Relaxed structures from a DFT study of C on As's site at the Ga core of the Lomer edge dislocation in GaAs (F-43m)

They can include metastable forms and reference structures, such as a clean host or a free molecule. Learned potentials proposed many of the starting structures, and made any amorphous part.

The defect in the dipole's cell (As279CGa280, charge +1), relaxed in r2SCAN:
560
Lattice="19.9079 -20.1493 -2.0116 19.9108 20.1493 1.9971 0 0 16.0337" pbc="T T T"
Ga 19.948 -18.003 -0.004
As 22.043 -16.564 -0.005
As 18.072 -16.51 -0.007
Ga 20.441 -12.252 -0.007
Ga 24.437 -12.289 -0.007
Ga 16.543 -12.141 -0.007
Ga 12.63 -11.981 -0.004
As 26.512 -10.884 -0.009
As 18.532 -10.756 -0.008
As 22.456 -10.818 -0.008
As 10.614 -10.677 -0.002
As 14.635 -10.676 -0.006
Ga 8.605 -6.687 -0.006
Ga 12.586 -6.672 0.017
Ga 16.51 -6.579 -0.011
Ga 20.373 -6.482 -0.008
Ga 24.381 -6.471 -0.009
Ga 28.471 -6.377 -0.009
Ga 32.587 -6.375 -0.01
As 14.507 -5.242 -0.02
As 18.356 -5.041 -0.007
As 22.319 -5.03 -0.008
As 26.357 -4.975 -0.009
As 34.7 -4.974 -0.011
As 30.528 -4.854 -0.011
Ga 12.47 -1.485 -0.04
Ga 5.511 -0.836 0.02
Ga 15.75 -0.837 -0.009
Ga 1.538 -0.748 0.005
Ga 19.707 -0.748 -0.009
Ga 23.731 -0.7 -0.009
Ga 37.326 -0.699 -0.011
Ga 27.821 -0.621 -0.009
Ga 33.234 -0.62 -0.011
As 10.588 -5.37 0.051
As 6.766 -5.161 0.086
As 7.782 0.5 0.056
Ga 8.763 -1.675 0.367
As 19.553 -19.406 1.998
Ga 18.289 -15.095 1.998
Ga 22.257 -15.143 2.001
As 20.328 -13.674 1.998
As 24.348 -13.741 1.999
As 16.474 -13.517 1.999
Ga 18.533 -9.365 1.997
Ga 22.458 -9.372 1.996
Ga 26.503 -9.393 1.996
Ga 30.527 -9.397 1.995
Ga 10.607 -9.336 2.001
Ga 14.626 -9.337 2.001
As 8.604 -8.016 2.009
As 12.62 -8.023 2.005
As 16.577 -7.937 1.997
As 20.472 -7.904 1.997
As 24.465 -7.931 1.996
As 28.512 -7.874 1.995
Ga 10.356 -3.909 1.967
Ga 14.377 -3.897 1.984
Ga 18.149 -3.632 1.999
Ga 22.125 -3.599 1.996
Ga 26.22 -3.52 1.995
Ga 34.842 -3.519 1.993
Ga 30.529 -3.362 1.994
As 12.362 -2.584 2.043
As 5.217 -2.238 2.023
As 16.079 -2.221 2.006
As 20.034 -2.15 1.997
As 24.052 -2.118 1.996
As 37.012 -2.119 1.992
As 28.222 -2.024 1.995
As 32.835 -2.024 1.993
Ga 13.008 1.941 2.048
Ga 4.051 2.099 2.018
Ga 17.168 2.106 2.005
Ga 21.188 2.147 1.997
Ga 25.127 2.205 1.997
Ga 35.923 2.205 1.991
Ga 28.792 2.681 1.994
Ga 32.259 2.681 1.994
As 10.601 3.124 2.009
As 6.237 3.473 2.008
As 14.975 3.47 1.998
As 19.091 3.586 1.998
As 23.065 3.637 1.998
As 26.769 3.931 1.995
As 34.282 3.932 1.992
As 30.525 4.277 1.994
Ga 8.603 7.724 2.005
Ga 12.634 7.728 2.003
Ga 16.711 7.869 1.999
Ga 20.706 7.904 1.998
Ga 24.597 8.006 1.998
Ga 28.509 8.167 1.995
As 10.618 9.248 2.002
As 14.632 9.269 2
As 18.69 9.338 1.999
As 22.615 9.4 2
As 26.504 9.469 1.999
Ga 24.684 13.623 2.027
Ga 16.772 13.683 2.001
Ga 20.785 13.676 2.002
As 18.835 15.124 2.002
As 22.801 15.115 2.005
Ga 7.136 -3.698 2.072
C 8.829 -2.644 2.051
Ga 8.161 1.912 2.053
Ga 9.257 -1.483 3.686
Ga 19.95 -18.005 4.003
As 22.047 -16.568 4.003
As 18.073 -16.512 4.002
Ga 20.44 -12.252 4.003
Ga 24.435 -12.288 4.003
Ga 16.542 -12.142 4.004
Ga 12.629 -11.981 4.004
As 26.511 -10.884 4
As 18.53 -10.755 4.002
As 22.455 -10.817 4.002
As 10.614 -10.675 4.006
As 14.634 -10.677 4.005
Ga 8.634 -6.669 4.016
Ga 12.56 -6.64 3.977
Ga 16.494 -6.565 3.997
Ga 20.369 -6.48 4.001
Ga 24.378 -6.47 4
Ga 28.469 -6.376 3.999
Ga 32.586 -6.375 3.998
As 10.584 -5.307 3.958
As 6.763 -5.181 3.991
As 14.493 -5.225 4.001
As 18.35 -5.04 4.002
As 22.315 -5.029 4
As 26.355 -4.975 3.999
As 34.699 -4.974 3.997
As 30.527 -4.854 3.999
Ga 11.691 -1.198 3.986
Ga 5.539 -0.814 4.011
Ga 15.644 -0.815 4.007
Ga 1.538 -0.744 4.012
Ga 19.68 -0.742 4
Ga 23.723 -0.699 4
Ga 37.324 -0.699 3.997
Ga 27.817 -0.621 3.999
Ga 33.233 -0.621 3.997
As 7.769 0.442 3.979
As 13.419 0.51 4.006
As 3.667 0.695 4.016
As 17.53 0.693 3.999
As 21.575 0.744 4
As 25.618 0.816 4.001
As 35.43 0.817 3.995
As 29.281 1.343 3.999
As 31.768 1.343 3.997
Ga 10.617 4.649 4.016
Ga 6.406 4.909 4.016
Ga 14.827 4.918 4.005
Ga 18.885 5.013 4.002
Ga 22.85 5.054 4.002
Ga 26.679 5.304 4
Ga 34.372 5.304 3.997
Ga 30.525 5.576 3.998
As 8.581 6.218 4.009
As 12.651 6.221 4.006
As 16.794 6.414 4.002
As 20.815 6.48 4.002
As 24.665 6.629 4.001
As 28.516 6.835 4
As 32.535 6.835 3.997
Ga 14.645 10.76 4.005
Ga 18.691 10.784 4.004
Ga 22.619 10.796 4.003
Ga 26.517 10.813 4.005
As 16.683 12.222 4.004
As 24.574 12.223 4.005
As 12.633 12.277 4.005
As 20.676 12.251 4.004
Ga 23.046 16.52 4.008
Ga 19.04 16.555 4.005
As 21.142 17.994 4.006
As 8.771 -2.498 5.927
As 19.552 -19.403 6.008
Ga 18.291 -15.096 6.007
Ga 22.26 -15.146 6.006
As 24.358 -13.755 6
As 20.33 -13.676 6.006
As 16.475 -13.518 6.008
Ga 18.526 -9.359 6.004
Ga 22.457 -9.373 6.006
Ga 26.501 -9.394 6.004
Ga 30.526 -9.397 6.002
Ga 10.615 -9.331 6.008
Ga 14.607 -9.315 5.998
As 8.609 -8.017 6.012
As 12.604 -7.988 5.988
As 16.57 -7.93 6.002
As 20.47 -7.904 6.005
As 24.463 -7.931 6.004
As 28.511 -7.874 6.003
Ga 10.582 -4.028 5.997
Ga 6.851 -3.875 6.028
Ga 14.358 -3.84 5.991
Ga 18.153 -3.623 6.003
Ga 22.127 -3.596 6.003
Ga 26.22 -3.519 6.003
Ga 34.831 -3.518 6.002
Ga 30.526 -3.359 6.002
As 12.4 -2.499 5.964
As 5.122 -2.223 6.012
As 16.097 -2.209 6.003
As 20.041 -2.147 6.003
As 24.054 -2.117 6.004
As 36.992 -2.117 6.001
As 28.221 -2.023 6.003
As 32.828 -2.023 6.001
Ga 8.204 1.849 5.987
Ga 13.03 1.921 6.004
Ga 4.056 2.095 6.016
Ga 17.173 2.103 6.003
Ga 21.189 2.147 6.004
Ga 25.127 2.205 6.005
Ga 35.923 2.205 5.999
Ga 28.792 2.681 6.003
Ga 32.259 2.681 6.001
As 10.615 3.103 6.006
As 6.264 3.432 5.995
As 14.983 3.465 6.001
As 19.094 3.585 6.004
As 23.066 3.637 6.005
As 26.769 3.931 6.004
As 34.282 3.931 6.001
As 30.525 4.277 6.003
Ga 8.602 7.723 6.012
Ga 12.635 7.727 6.01
Ga 16.711 7.869 6.006
Ga 20.706 7.905 6.007
Ga 24.597 8.006 6.006
Ga 28.51 8.168 6.005
As 10.617 9.247 6.01
As 14.633 9.269 6.008
As 18.691 9.338 6.007
As 22.615 9.401 6.007
As 26.503 9.468 6.008
Ga 24.675 13.619 5.986
Ga 16.771 13.684 6.008
Ga 20.783 13.676 6.006
As 18.833 15.125 6.007
As 22.798 15.116 6.009
Ga 19.948 -18.003 8.012
As 22.046 -16.569 8.012
As 18.072 -16.511 8.012
Ga 20.441 -12.253 8.009
Ga 24.443 -12.303 8.009
Ga 16.537 -12.134 8.007
Ga 12.63 -11.979 8.011
As 26.513 -10.888 8.007
As 18.531 -10.756 8.006
As 22.461 -10.826 8.008
As 10.616 -10.673 8.012
As 14.629 -10.665 8.003
Ga 8.626 -6.678 8.017
Ga 12.584 -6.665 8.005
Ga 16.487 -6.554 8.001
Ga 20.367 -6.478 8.007
Ga 24.378 -6.469 8.007
Ga 28.469 -6.376 8.007
Ga 32.583 -6.375 8.006
As 10.601 -5.353 8.008
As 6.725 -5.224 8.034
As 14.488 -5.211 7.994
As 18.351 -5.037 8.005
As 22.316 -5.028 8.007
As 26.355 -4.975 8.007
As 34.694 -4.974 8.006
As 30.525 -4.853 8.006
Ga 9.385 -1.241 7.969
Ga 11.819 -1.236 7.981
Ga 5.54 -0.833 8.013
Ga 15.672 -0.812 8.004
Ga 1.535 -0.744 8.019
Ga 19.691 -0.741 8.007
Ga 23.727 -0.698 8.008
Ga 37.321 -0.699 8.005
Ga 27.819 -0.62 8.007
Ga 33.231 -0.62 8.006
As 7.739 0.519 8.015
As 13.47 0.53 8.001
As 3.674 0.692 8.02
As 17.552 0.699 8.006
As 21.584 0.746 8.008
As 25.621 0.817 8.009
As 35.428 0.818 8.004
As 29.282 1.344 8.007
As 31.769 1.344 8.006
Ga 10.616 4.638 8.009
Ga 6.417 4.887 8.004
Ga 14.828 4.913 8.005
Ga 18.885 5.012 8.008
Ga 22.851 5.053 8.01
Ga 26.679 5.305 8.008
Ga 34.372 5.304 8.005
Ga 30.526 5.576 8.007
As 8.583 6.211 8.012
As 12.651 6.215 8.01
As 16.794 6.412 8.008
As 20.815 6.48 8.01
As 24.665 6.63 8.01
As 28.516 6.836 8.009
As 32.536 6.836 8.005
Ga 14.645 10.761 8.012
Ga 18.693 10.785 8.01
Ga 22.628 10.806 8.004
Ga 26.515 10.82 8.007
As 16.683 12.223 8.012
As 24.582 12.242 7.996
As 12.632 12.277 8.013
As 20.677 12.253 8.01
Ga 22.982 16.526 8.015
Ga 19.012 16.554 8.013
As 21.092 18.001 8.013
As 19.554 -19.404 10.016
Ga 18.289 -15.092 10.014
Ga 22.261 -15.146 10.016
As 24.359 -13.756 10.021
As 20.331 -13.675 10.014
As 16.473 -13.512 10.014
Ga 18.53 -9.362 10.008
Ga 22.459 -9.374 10.009
Ga 26.502 -9.395 10.011
Ga 30.526 -9.398 10.009
Ga 10.614 -9.335 10.017
Ga 14.619 -9.328 10.013
As 8.606 -8.021 10.019
As 12.615 -8.008 10.012
As 16.575 -7.934 10.001
As 20.473 -7.905 10.009
As 24.465 -7.932 10.01
As 28.512 -7.875 10.01
Ga 10.603 -4.023 10.011
Ga 6.843 -3.861 10.033
Ga 14.385 -3.856 10.001
Ga 18.165 -3.627 10.009
Ga 22.133 -3.598 10.011
Ga 26.222 -3.52 10.011
Ga 34.83 -3.519 10.01
Ga 30.527 -3.36 10.01
As 8.786 -2.501 10.024
As 12.43 -2.511 9.99
As 5.114 -2.22 10.023
As 16.112 -2.212 10.005
As 20.049 -2.148 10.011
As 24.058 -2.118 10.012
As 36.991 -2.117 10.009
As 28.223 -2.023 10.011
As 32.828 -2.023 10.01
Ga 8.19 1.909 10.011
Ga 13.045 1.922 9.997
Ga 4.054 2.092 10.023
Ga 17.181 2.105 10.008
Ga 21.192 2.147 10.012
Ga 25.129 2.206 10.013
Ga 35.923 2.206 10.008
Ga 28.793 2.681 10.012
Ga 32.259 2.681 10.01
As 10.618 3.109 10.014
As 6.246 3.458 10.022
As 14.991 3.471 10.011
As 19.099 3.589 10.013
As 23.068 3.638 10.014
As 26.77 3.932 10.013
As 34.282 3.933 10.01
As 30.526 4.278 10.011
Ga 8.602 7.719 10.016
Ga 12.634 7.725 10.013
Ga 16.712 7.87 10.012
Ga 20.709 7.909 10.012
Ga 24.597 8.01 10.013
Ga 28.51 8.173 10.011
As 10.617 9.245 10.017
As 14.632 9.269 10.015
As 18.691 9.339 10.014
As 22.618 9.408 10.01
As 26.503 9.474 10.012
Ga 24.643 13.587 10.018
Ga 16.765 13.682 10.017
Ga 20.773 13.673 10.017
As 18.824 15.122 10.017
As 22.784 15.111 10.016
Ga 19.953 -18.005 12.02
As 22.052 -16.569 12.021
As 18.076 -16.511 12.018
Ga 20.44 -12.251 12.016
Ga 24.436 -12.288 12.017
Ga 16.539 -12.136 12.02
Ga 12.63 -11.979 12.021
As 26.512 -10.885 12.016
As 18.53 -10.755 12.014
As 22.456 -10.817 12.016
As 10.615 -10.673 12.023
As 14.631 -10.669 12.021
Ga 8.628 -6.686 12.024
Ga 12.587 -6.674 12.022
Ga 16.51 -6.577 12.008
Ga 20.376 -6.484 12.014
Ga 24.382 -6.471 12.015
Ga 28.47 -6.377 12.015
Ga 32.584 -6.376 12.014
As 10.603 -5.355 12.02
As 6.736 -5.219 12.039
As 14.509 -5.241 11.99
As 18.36 -5.044 12.011
As 22.321 -5.03 12.015
As 26.358 -4.976 12.015
As 34.696 -4.975 12.014
As 30.526 -4.854 12.014
Ga 9.394 -1.21 12.041
Ga 11.825 -1.197 11.961
Ga 5.535 -0.837 12.029
Ga 15.693 -0.821 12.004
Ga 1.536 -0.745 12.028
Ga 19.699 -0.744 12.014
Ga 23.731 -0.7 12.016
Ga 37.322 -0.699 12.014
Ga 27.821 -0.621 12.016
Ga 33.232 -0.621 12.014
As 7.734 0.527 12.023
As 13.493 0.536 12.003
As 3.675 0.693 12.03
As 17.559 0.7 12.013
As 21.588 0.746 12.016
As 25.623 0.817 12.017
As 35.43 0.818 12.013
As 29.283 1.343 12.016
As 31.77 1.344 12.015
Ga 10.619 4.647 12.01
Ga 6.42 4.888 12.037
Ga 14.832 4.921 12.011
Ga 18.889 5.017 12.016
Ga 22.852 5.055 12.017
Ga 26.68 5.307 12.016
Ga 34.373 5.306 12.014
Ga 30.526 5.579 12.015
As 8.584 6.214 12.024
As 12.653 6.22 12.019
As 16.798 6.417 12.017
As 20.819 6.486 12.019
As 24.665 6.632 12.017
As 28.517 6.839 12.016
As 32.537 6.838 12.013
Ga 14.643 10.759 12.02
Ga 18.688 10.783 12.02
Ga 22.615 10.792 12.023
Ga 26.512 10.814 12.019
As 16.68 12.221 12.021
As 20.672 12.249 12.021
As 24.567 12.222 12.026
As 12.631 12.276 12.021
Ga 22.975 16.518 12.021
Ga 19.01 16.553 12.021
As 21.092 18.001 12.021
As 12.432 -2.593 13.908
As 19.557 -19.405 14.026
Ga 18.291 -15.095 14.022
Ga 22.259 -15.143 14.023
As 20.329 -13.674 14.021
As 24.351 -13.743 14.021
As 16.475 -13.517 14.022
Ga 18.533 -9.366 14.02
Ga 22.458 -9.372 14.021
Ga 26.503 -9.394 14.02
Ga 30.527 -9.397 14.019
Ga 10.612 -9.336 14.029
Ga 14.615 -9.325 14.027
As 8.603 -8.025 14.027
As 12.609 -8.002 14.035
As 16.578 -7.939 14.016
As 20.472 -7.904 14.021
As 24.465 -7.931 14.02
As 28.513 -7.874 14.02
Ga 14.439 -3.905 13.998
Ga 18.178 -3.639 14.017
Ga 22.137 -3.601 14.019
Ga 26.224 -3.521 14.019
Ga 34.833 -3.519 14.019
Ga 30.528 -3.361 14.019
As 5.134 -2.225 14.037
As 16.124 -2.218 14.009
As 20.054 -2.15 14.019
As 24.06 -2.118 14.02
As 36.996 -2.118 14.018
As 28.225 -2.023 14.02
As 32.83 -2.023 14.019
Ga 8.228 1.866 14.029
Ga 13.03 1.945 13.971
Ga 4.064 2.093 14.032
Ga 17.177 2.107 14.01
Ga 21.192 2.147 14.02
Ga 25.129 2.205 14.021
Ga 35.925 2.205 14.017
Ga 28.793 2.682 14.019
Ga 32.26 2.682 14.018
As 10.623 3.12 14.023
As 14.987 3.478 14.018
As 19.097 3.589 14.02
As 23.068 3.638 14.022
As 26.77 3.932 14.02
As 34.284 3.932 14.018
As 30.527 4.278 14.018
Ga 8.604 7.723 14.027
Ga 12.634 7.728 14.023
Ga 16.711 7.869 14.024
Ga 20.708 7.907 14.027
Ga 24.595 8.006 14.023
Ga 28.51 8.171 14.022
As 10.618 9.248 14.026
As 14.632 9.269 14.025
As 18.69 9.338 14.026
As 22.617 9.406 14.032
As 26.501 9.469 14.022
Ga 24.648 13.588 14.034
Ga 16.766 13.682 14.026
Ga 20.774 13.672 14.026
As 18.826 15.122 14.025
As 22.787 15.11 14.026
Ga 10.589 -4.101 14.073
Ga 6.85 -3.891 14.064
As 8.822 -2.512 14.11
As 6.275 3.433 14.053
As 13.52 0.62 16.021
As 3.67 0.703 16.041
As 17.576 0.715 16.024
As 21.59 0.748 16.025
As 25.623 0.817 16.026
As 35.432 0.817 16.021
As 29.283 1.343 16.023
As 31.77 1.344 16.023
Ga 10.619 4.65 16.036
Ga 6.411 4.91 16.036
Ga 14.823 4.918 16.028
Ga 18.883 5.012 16.027
Ga 22.85 5.053 16.027
Ga 26.679 5.304 16.025
Ga 34.372 5.305 16.022
Ga 30.526 5.577 16.023
As 8.584 6.218 16.032
As 12.65 6.223 16.029
As 16.792 6.412 16.028
As 20.814 6.478 16.028
As 24.665 6.63 16.027
As 28.516 6.835 16.024
As 32.536 6.836 16.022
Ga 14.645 10.76 16.03
Ga 18.693 10.785 16.03
Ga 22.628 10.806 16.038
Ga 26.51 10.812 16.027
As 16.683 12.223 16.031
As 12.633 12.277 16.03
As 20.677 12.253 16.032
Ga 22.986 16.518 16.031
Ga 19.016 16.552 16.03
As 21.101 18 16.03
As 24.583 12.242 16.052
